Relaxed structures from a DFT study of interstitial Cu at the 90° Shockley partial in Si (Fd-3m)

They can include metastable forms and reference structures, such as a clean host or a free molecule. Learned potentials proposed many of the starting structures, and made any amorphous part.

The defect in the dipole's cell (CuSi576, charge +1), relaxed in r2SCAN:
577
Lattice="18.8433 -18.9121 -0.0004 21.0148 18.9121 -0.0003 0 0 15.3992" pbc="T T T"
Si 16.459 -12.987 0.05
Si 23.084 -12.991 0.045
Si 18.674 -12.2 0.041
Si 25.256 -12.158 0.036
Si 11.931 -9.84 0.035
Si 14.172 -9.045 0.001
Si 9.706 -5.785 0.049
Si 30.773 3.454 0.006
Si 26.253 9.061 0.001
Si 28.492 9.862 0.035
Si 15.171 12.169 0.034
Si 21.755 12.212 0.041
Si 17.345 12.999 0.044
Si 21.01 -16.151 0.105
Si 16.566 -15.346 0.094
Si 7.475 -6.651 0.055
Si 9.696 -3.369 0.069
Si 31.76 -2.918 0.117
Si 5.068 -2.747 0.112
Si 35.373 2.753 0.095
Si 8.648 2.898 0.128
Si 4.342 3.569 0.103
Si 30.71 5.856 0.062
Si 32.96 6.673 0.052
Si 23.969 13 0.051
Si 17.25 15.35 0.1
Si 23.872 15.359 0.096
Si 19.425 16.161 0.105
Si 37.96 -0.393 0.196
Si 2.484 0.404 0.198
Si 4.741 -0.391 0.264
Si 35.705 0.401 0.258
Si 31.411 -0.619 0.513
Si 9.09 0.62 0.534
Cu 30.174 1.39 0.982
Si 28.988 -0.641 1.446
Si 11.36 0.629 1.422
Si 15.742 -0.395 1.687
Si 18.003 0.396 1.749
Si 24.66 0.409 1.692
Si 26.372 -5.923 1.842
Si 26.429 -3.58 1.805
Si 13.148 -3.471 1.823
Si 19.896 -3.541 1.823
Si 28.664 -2.938 1.798
Si 15.448 -2.74 1.816
Si 22.131 -2.735 1.813
Si 22.401 -0.385 1.75
Si 18.283 2.745 1.811
Si 24.96 2.754 1.817
Si 11.776 2.911 1.782
Si 27.259 3.497 1.834
Si 13.991 3.596 1.799
Si 20.519 3.552 1.823
Si 14.053 5.935 1.84
Si 15.294 -9.838 1.931
Si 21.948 -9.842 1.916
Si 28.52 -9.798 1.862
Si 17.526 -9.055 1.917
Si 24.144 -9.036 1.905
Si 30.74 -6.789 1.859
Si 17.557 -6.691 1.874
Si 24.163 -6.691 1.864
Si 13.085 -5.852 1.879
Si 19.79 -5.901 1.864
Si 20.628 5.911 1.864
Si 27.328 5.876 1.884
Si 16.258 6.704 1.862
Si 22.86 6.703 1.875
Si 9.686 6.798 1.858
Si 16.281 9.048 1.905
Si 22.897 9.066 1.918
Si 11.905 9.806 1.863
Si 25.128 9.85 1.931
Si 18.477 9.854 1.916
Si 17.701 -16.142 2.028
Si 19.897 -15.347 2.022
Si 13.091 -13.014 1.986
Si 19.788 -12.992 1.972
Si 15.322 -12.209 1.97
Si 21.986 -12.197 1.963
Si 10.815 -9.021 1.962
Si 10.827 -6.616 1.962
Si 32.917 -5.979 1.962
Si 6.318 -5.884 1.985
Si 32.859 -3.643 2.039
Si 6.245 -3.512 2.024
Si 34.996 -2.765 2.035
Si 8.466 -2.647 2.031
Si 5.44 2.769 2.039
Si 34.213 3.524 2.011
Si 7.568 3.661 2.04
Si 7.508 5.993 1.967
Si 29.582 6.644 1.983
Si 29.608 9.047 1.964
Si 18.443 12.207 1.963
Si 25.106 12.221 1.97
Si 20.641 13.003 1.973
Si 20.538 15.359 2.022
Si 22.734 16.153 2.029
Si 1.416 -0.399 2.117
Si 39.024 0.411 2.116
Si 31.983 2.668 2.073
Si 34.66 -0.418 2.215
Si 5.807 0.423 2.213
Si 8.087 -0.31 2.393
Si 32.376 0.297 2.414
Si 12.373 -0.303 3.417
Si 28.002 0.319 3.453
Si 25.717 -0.399 3.599
Si 14.667 0.406 3.587
Si 16.549 -3.538 3.747
Si 23.195 -3.532 3.741
Si 18.81 -2.75 3.744
Si 25.417 -2.742 3.723
Si 12.024 -2.645 3.74
Si 19.077 -0.399 3.681
Si 21.331 0.411 3.683
Si 14.997 2.75 3.716
Si 28.382 2.66 3.748
Si 21.603 2.761 3.745
Si 17.219 3.541 3.74
Si 10.774 3.758 3.733
Si 18.638 -9.841 3.847
Si 25.225 -9.825 3.835
Si 27.422 -9.052 3.79
Si 20.853 -9.048 3.836
Si 14.197 -6.666 3.809
Si 20.882 -6.69 3.794
Si 27.423 -6.732 3.771
Si 29.645 -6.065 3.774
Si 16.451 -5.901 3.794
Si 23.096 -5.888 3.784
Si 29.662 -3.761 3.755
Si 23.863 3.553 3.751
Si 17.323 5.897 3.782
Si 23.965 5.915 3.796
Si 10.78 6.063 3.771
Si 12.998 6.739 3.769
Si 19.537 6.701 3.794
Si 26.217 6.683 3.816
Si 13.002 9.059 3.79
Si 19.571 9.059 3.836
Si 15.198 9.836 3.833
Si 21.785 9.853 3.848
Si 16.562 -15.346 3.944
Si 16.459 -12.987 3.901
Si 23.084 -12.991 3.894
Si 18.674 -12.2 3.891
Si 25.256 -12.158 3.885
Si 11.93 -9.846 3.885
Si 14.169 -9.047 3.851
Si 7.474 -6.65 3.905
Si 9.706 -5.785 3.899
Si 9.696 -3.369 3.919
Si 30.716 3.388 3.939
Si 30.715 5.805 3.908
Si 32.95 6.666 3.906
Si 26.252 9.063 3.853
Si 28.491 9.864 3.889
Si 15.17 12.171 3.884
Si 21.755 12.212 3.892
Si 17.344 13 3.895
Si 23.969 13 3.901
Si 23.872 15.359 3.946
Si 21.01 -16.151 3.955
Si 31.784 -2.891 3.984
Si 5.068 -2.747 3.962
Si 2.485 0.404 4.048
Si 35.367 2.755 3.963
Si 8.648 2.898 3.978
Si 4.342 3.569 3.953
Si 17.247 15.351 3.954
Si 19.423 16.161 3.955
Si 4.741 -0.391 4.114
Si 37.959 -0.394 4.05
Si 35.705 0.401 4.121
Si 31.33 -0.617 4.389
Si 9.091 0.62 4.383
Si 29.059 -0.621 5.278
Si 11.36 0.629 5.272
Si 15.741 -0.395 5.537
Si 28.643 -2.902 5.639
Si 22.403 -0.386 5.603
Si 18.003 0.397 5.6
Si 24.66 0.41 5.551
Si 11.776 2.911 5.632
Si 13.991 3.596 5.649
Si 28.52 -9.799 5.713
Si 30.741 -6.793 5.711
Si 17.558 -6.69 5.724
Si 24.162 -6.694 5.713
Si 13.085 -5.852 5.729
Si 19.791 -5.9 5.714
Si 26.368 -5.926 5.691
Si 26.428 -3.588 5.653
Si 13.148 -3.472 5.672
Si 19.897 -3.541 5.673
Si 15.448 -2.74 5.666
Si 22.133 -2.735 5.663
Si 18.283 2.746 5.661
Si 24.965 2.754 5.669
Si 27.264 3.491 5.682
Si 20.518 3.552 5.674
Si 14.053 5.935 5.69
Si 20.628 5.911 5.715
Si 27.334 5.87 5.734
Si 16.258 6.705 5.712
Si 22.86 6.704 5.726
Si 9.686 6.797 5.708
Si 11.904 9.804 5.714
Si 13.094 -13.014 5.835
Si 19.788 -12.992 5.822
Si 15.321 -12.207 5.819
Si 21.985 -12.197 5.813
Si 15.295 -9.836 5.78
Si 21.946 -9.844 5.766
Si 17.527 -9.053 5.767
Si 10.814 -9.022 5.811
Si 24.142 -9.038 5.755
Si 10.827 -6.618 5.812
Si 32.918 -5.985 5.816
Si 6.318 -5.883 5.836
Si 7.508 5.992 5.817
Si 29.592 6.635 5.82
Si 16.281 9.049 5.754
Si 29.609 9.04 5.813
Si 22.896 9.066 5.768
Si 18.477 9.854 5.766
Si 25.127 9.851 5.783
Si 18.443 12.207 5.814
Si 25.106 12.221 5.821
Si 20.64 13.003 5.823
Si 17.699 -16.142 5.878
Si 19.896 -15.347 5.871
Si 32.865 -3.654 5.894
Si 6.246 -3.511 5.874
Si 34.992 -2.761 5.888
Si 8.466 -2.647 5.881
Si 31.963 2.657 5.886
Si 5.44 2.769 5.888
Si 34.183 3.526 5.869
Si 7.568 3.661 5.89
Si 20.536 15.358 5.872
Si 22.733 16.152 5.879
Si 1.417 -0.4 5.968
Si 39.025 0.411 5.968
Si 34.624 -0.415 6.061
Si 5.808 0.422 6.062
Si 8.087 -0.31 6.243
Si 32.342 0.319 6.242
Si 12.373 -0.303 7.267
Si 28.043 0.316 7.272
Si 25.749 -0.397 7.44
Si 14.666 0.407 7.437
Si 19.077 -0.399 7.531
Si 21.331 0.411 7.534
Si 27.422 -9.051 7.639
Si 20.883 -6.69 7.644
Si 27.424 -6.731 7.62
Si 29.643 -6.055 7.621
Si 16.452 -5.901 7.644
Si 23.097 -5.887 7.633
Si 29.652 -3.75 7.586
Si 16.55 -3.538 7.597
Si 23.199 -3.53 7.591
Si 18.811 -2.75 7.594
Si 25.421 -2.74 7.568
Si 12.025 -2.645 7.589
Si 14.996 2.75 7.566
Si 28.398 2.657 7.589
Si 21.604 2.761 7.595
Si 17.218 3.541 7.59
Si 23.865 3.552 7.6
Si 10.773 3.758 7.583
Si 17.322 5.898 7.632
Si 23.967 5.914 7.646
Si 10.779 6.063 7.621
Si 12.998 6.739 7.62
Si 19.536 6.701 7.644
Si 13.002 9.058 7.641
Si 16.458 -12.987 7.749
Si 23.084 -12.991 7.744
Si 18.673 -12.2 7.74
Si 25.256 -12.158 7.735
Si 11.931 -9.846 7.734
Si 18.639 -9.84 7.697
Si 25.225 -9.825 7.685
Si 14.17 -9.046 7.701
Si 20.853 -9.048 7.686
Si 14.198 -6.665 7.658
Si 9.706 -5.785 7.749
Si 26.221 6.681 7.662
Si 19.57 9.059 7.686
Si 26.254 9.061 7.703
Si 15.199 9.834 7.685
Si 21.785 9.853 7.698
Si 28.493 9.862 7.736
Si 15.171 12.167 7.736
Si 21.754 12.212 7.742
Si 17.344 13.001 7.744
Si 21.011 -16.151 7.803
Si 16.56 -15.347 7.793
Si 7.475 -6.652 7.755
Si 9.696 -3.369 7.769
Si 31.778 -2.888 7.825
Si 5.068 -2.747 7.812
Si 35.364 2.758 7.806
Si 8.648 2.898 7.828
Si 30.727 3.384 7.768
Si 4.343 3.569 7.802
Si 30.72 5.8 7.751
Si 32.95 6.668 7.753
Si 23.969 12.999 7.752
Si 17.247 15.353 7.803
Si 23.872 15.359 7.796
Si 19.422 16.162 7.805
Si 37.949 -0.394 7.896
Si 2.487 0.404 7.897
Si 4.743 -0.391 7.964
Si 35.691 0.402 7.96
Si 31.335 -0.61 8.231
Si 9.091 0.62 8.233
Si 29.065 -0.621 9.121
Si 11.36 0.629 9.122
Si 15.74 -0.395 9.386
Si 22.411 -0.386 9.449
Si 18.001 0.397 9.448
Si 24.674 0.406 9.388
Si 26.368 -5.925 9.539
Si 26.43 -3.587 9.499
Si 13.148 -3.472 9.522
Si 19.897 -3.54 9.522
Si 28.644 -2.901 9.481
Si 15.448 -2.74 9.516
Si 22.133 -2.734 9.511
Si 18.283 2.746 9.511
Si 24.971 2.751 9.515
Si 11.776 2.911 9.482
Si 27.271 3.486 9.519
Si 13.99 3.596 9.499
Si 20.518 3.553 9.523
Si 14.053 5.935 9.54
Si 15.296 -9.835 9.629
Si 21.947 -9.843 9.616
Si 28.52 -9.798 9.562
Si 17.527 -9.053 9.617
Si 24.143 -9.038 9.604
Si 30.739 -6.789 9.557
Si 17.559 -6.69 9.573
Si 24.163 -6.694 9.562
Si 13.085 -5.852 9.578
Si 19.791 -5.899 9.564
Si 20.628 5.911 9.564
Si 27.338 5.866 9.58
Si 16.258 6.704 9.563
Si 22.86 6.704 9.575
Si 9.686 6.798 9.557
Si 16.281 9.048 9.605
Si 22.897 9.066 9.618
Si 11.903 9.807 9.562
Si 25.128 9.849 9.632
Si 18.477 9.854 9.616
Si 17.702 -16.141 9.724
Si 19.897 -15.347 9.72
Si 13.096 -13.013 9.681
Si 19.788 -12.992 9.671
Si 15.322 -12.206 9.668
Si 21.985 -12.197 9.663
Si 10.815 -9.021 9.66
Si 10.827 -6.617 9.661
Si 32.917 -5.983 9.664
Si 6.318 -5.884 9.685
Si 32.861 -3.652 9.735
Si 6.246 -3.512 9.723
Si 34.989 -2.759 9.736
Si 8.466 -2.647 9.73
Si 31.966 2.659 9.72
Si 5.439 2.769 9.738
Si 34.186 3.527 9.715
Si 7.568 3.661 9.74
Si 7.508 5.992 9.666
Si 29.595 6.634 9.662
Si 29.61 9.038 9.661
Si 18.443 12.207 9.662
Si 25.107 12.22 9.671
Si 20.64 13.003 9.672
Si 20.537 15.359 9.721
Si 22.734 16.152 9.729
Si 1.417 -0.4 9.814
Si 39.025 0.411 9.81
Si 34.624 -0.413 9.909
Si 5.808 0.423 9.912
Si 8.087 -0.31 10.093
Si 32.344 0.323 10.087
Si 12.373 -0.303 11.117
Si 28.047 0.31 11.116
Si 25.75 -0.398 11.287
Si 14.666 0.406 11.287
Si 29.649 -3.75 11.43
Si 16.55 -3.538 11.447
Si 23.197 -3.53 11.439
Si 18.811 -2.75 11.443
Si 25.419 -2.74 11.413
Si 12.025 -2.645 11.439
Si 19.076 -0.399 11.378
Si 21.33 0.41 11.377
Si 14.996 2.75 11.416
Si 28.408 2.65 11.425
Si 21.605 2.76 11.443
Si 17.218 3.54 11.44
Si 23.866 3.551 11.444
Si 10.773 3.758 11.433
Si 18.639 -9.839 11.546
Si 25.225 -9.825 11.534
Si 27.422 -9.05 11.489
Si 14.171 -9.045 11.55
Si 20.854 -9.047 11.535
Si 14.198 -6.664 11.508
Si 20.883 -6.689 11.493
Si 27.423 -6.73 11.468
Si 29.643 -6.055 11.469
Si 16.452 -5.9 11.493
Si 23.097 -5.887 11.482
Si 17.323 5.897 11.482
Si 23.968 5.913 11.494
Si 10.779 6.063 11.471
Si 12.998 6.74 11.469
Si 19.537 6.701 11.493
Si 26.222 6.677 11.508
Si 13.001 9.06 11.489
Si 19.571 9.059 11.536
Si 15.198 9.835 11.535
Si 21.785 9.853 11.548
Si 16.567 -15.344 11.64
Si 16.46 -12.985 11.598
Si 23.084 -12.991 11.594
Si 18.675 -12.199 11.59
Si 25.256 -12.158 11.585
Si 11.932 -9.843 11.583
Si 7.475 -6.652 11.604
Si 9.706 -5.785 11.598
Si 9.696 -3.369 11.619
Si 35.374 2.76 11.647
Si 30.734 3.387 11.602
Si 30.724 5.802 11.596
Si 32.953 6.67 11.599
Si 26.255 9.059 11.552
Si 28.493 9.862 11.583
Si 15.17 12.169 11.583
Si 21.755 12.212 11.591
Si 17.344 13 11.593
Si 23.969 13 11.601
Si 17.247 15.351 11.648
Si 23.873 15.359 11.646
Si 21.01 -16.151 11.653
Si 31.775 -2.887 11.669
Si 5.069 -2.747 11.661
Si 37.959 -0.393 11.741
Si 2.485 0.404 11.746
Si 8.647 2.898 11.677
Si 4.342 3.569 11.652
Si 19.423 16.161 11.654
Si 4.741 -0.391 11.813
Si 35.707 0.406 11.798
Si 31.338 -0.609 12.077
Si 9.091 0.62 12.083
Si 29.066 -0.623 12.97
Si 11.36 0.629 12.972
Si 15.741 -0.395 13.236
Si 24.662 0.405 13.228
Si 26.423 -3.588 13.346
Si 28.636 -2.902 13.324
Si 22.402 -0.387 13.295
Si 18.003 0.396 13.298
Si 11.776 2.911 13.332
Si 27.266 3.483 13.339
Si 13.99 3.596 13.349
Si 28.52 -9.797 13.412
Si 30.738 -6.787 13.405
Si 17.559 -6.689 13.423
Si 24.161 -6.694 13.412
Si 13.085 -5.852 13.428
Si 19.792 -5.899 13.413
Si 26.367 -5.927 13.388
Si 13.148 -3.471 13.372
Si 19.897 -3.541 13.373
Si 15.448 -2.74 13.365
Si 22.133 -2.736 13.361
Si 18.283 2.745 13.361
Si 24.964 2.748 13.364
Si 20.519 3.552 13.372
Si 14.053 5.935 13.389
Si 20.628 5.911 13.414
Si 27.337 5.865 13.431
Si 16.258 6.704 13.412
Si 22.86 6.703 13.423
Si 9.686 6.798 13.407
Si 11.904 9.808 13.413
Si 13.098 -13.007 13.528
Si 19.788 -12.992 13.521
Si 15.325 -12.203 13.518
Si 21.985 -12.197 13.513
Si 15.297 -9.833 13.479
Si 21.946 -9.844 13.466
Si 17.529 -9.052 13.467
Si 10.816 -9.021 13.509
Si 24.142 -9.038 13.454
Si 10.827 -6.616 13.511
Si 32.917 -5.983 13.515
Si 6.318 -5.884 13.534
Si 31.993 2.665 13.542
Si 7.508 5.993 13.516
Si 29.592 6.638 13.502
Si 16.281 9.048 13.454
Si 29.61 9.043 13.51
Si 22.897 9.066 13.467
Si 25.128 9.85 13.48
Si 18.477 9.854 13.466
Si 18.443 12.207 13.512
Si 25.107 12.22 13.52
Si 20.64 13.003 13.522
Si 17.701 -16.141 13.574
Si 19.897 -15.347 13.57
Si 32.863 -3.649 13.577
Si 6.246 -3.512 13.573
Si 34.995 -2.763 13.585
Si 8.466 -2.647 13.58
Si 5.439 2.769 13.588
Si 34.206 3.535 13.557
Si 7.568 3.661 13.59
Si 20.538 15.359 13.57
Si 22.734 16.153 13.578
Si 1.416 -0.399 13.665
Si 34.658 -0.415 13.747
Si 39.024 0.411 13.662
Si 5.807 0.423 13.762
Si 8.087 -0.31 13.943
Si 32.388 0.325 13.908
Si 12.373 -0.303 14.966
Si 28.008 0.289 14.955
Si 25.712 -0.405 15.136
Si 14.667 0.406 15.137
Si 19.077 -0.399 15.229
Si 21.332 0.41 15.228
Si 27.421 -9.051 15.339
Si 20.881 -6.691 15.343
Si 27.42 -6.731 15.319
Si 29.641 -6.062 15.321
Si 16.452 -5.901 15.343
Si 23.096 -5.889 15.332
Si 29.633 -3.756 15.271
Si 16.55 -3.538 15.297
Si 23.194 -3.534 15.291
Si 18.811 -2.75 15.293
Si 25.417 -2.748 15.266
Si 12.025 -2.645 15.289
Si 14.997 2.75 15.265
Si 28.356 2.667 15.282
Si 21.604 2.761 15.293
Si 17.218 3.54 15.289
Si 23.865 3.552 15.295
Si 10.773 3.758 15.282
Si 17.323 5.897 15.332
Si 23.966 5.914 15.344
Si 10.779 6.063 15.32
Si 12.998 6.739 15.319
Si 19.537 6.701 15.343
Si 13.002 9.059 15.339
Si 18.638 -9.841 15.397
Si 25.224 -9.825 15.384
Si 20.853 -9.049 15.386
Si 14.198 -6.664 15.358
Si 26.22 6.68 15.358
Si 19.571 9.059 15.386
Si 15.198 9.835 15.384
Si 21.785 9.853 15.397
